Computed properties of Li2AgTaSeS3 (P1)

Li2AgTaSeS3 was built from Li2AgTaS4 (Cmm2; itself a constructed crystal) by replacing 25% of the S by Se in an ordered pattern, then rearranging the Li and Ta atoms into a pattern of space group P1.

VASP relaxed the cell in PBEsol, with PBE PAW potentials (Li_sv, S, Se, Ag, Ta_pv), a 520 eV cutoff, Gaussian smearing of 0.02 eV. That geometry also served for the hybrid HSE06 (VASP).

Computing times, on virtual CPUs of a shared Intel Xeon server
Method | k-points | One run
PBEsol (VASP) | 4×4×4 | not given
r2SCAN (GPAW) | 4×4×4 | 24 min on 8 CPUs
TM (VASP) | 4×4×4 | not given
PBE0 (VASP) | 2×2×2 | not given
HSE06 (VASP) | 2×2×2 | not given
One run is the wall time to compute the 16-atom cell from scratch, at fixed geometry with those k-points, plus any analysis of its bands, orbitals and charges, which differs between methods.

An atom moved by 1.6 Å as the cell relaxed, so its bonds may not be those that it was built with. The cell's proportions changed by 37% as it relaxed. The formation energy's elemental references include the S8 molecule. In PBEsol another ordering, of space group Cm, lies 210 meV/atom lower.

The crystal is triclinic (P1). Its primitive cell in extended XYZ format, in Å:
16
Lattice="3.0036 -4.833 5.3131 3.3872 4.7628 4.9589 -7.6868 -0.3875 0.9774" pbc="T T T"
Li -2.814 -2.346 6.187
Li 2.304 1.005 5.561
Li -2.066 2.114 5.653
Li -1.063 -0.307 5.31
Ta 0.908 -2.545 5.506
Ta -4.578 -5.1 6.173
Se -5.494 -0.116 2.029
Se 0.881 -0.888 7.17
S -1.753 0.241 1.33
S -3.11 0.006 6.373
S -4.934 -3.103 4.959
S 0.15 1.641 4.871
S -4.307 2.642 4.568
S -1.04 -2.613 4.438
Ag 0.303 0.795 2.703
Ag -1.844 -0.385 8.324

Property | PBEsol | HSE06
Band gap (eV) | 0.26 | 0.68
Formation energy (eV/atom) | −0.690 | n/a
Volume per atom (Å³) | 25.47 | n/a

The PBEsol gap is so narrow that the bands may be crossed or inverted. PBE0 typically makes a semiconductor's gap 0.5 eV too wide. The hybrid PBE0 in the program VASP disagrees on the band gap, giving 1.31 eV. The machine-learned potential PET-OMAD-S+D3(BJ) has no result, as its relaxation didn't settle in 90 steps.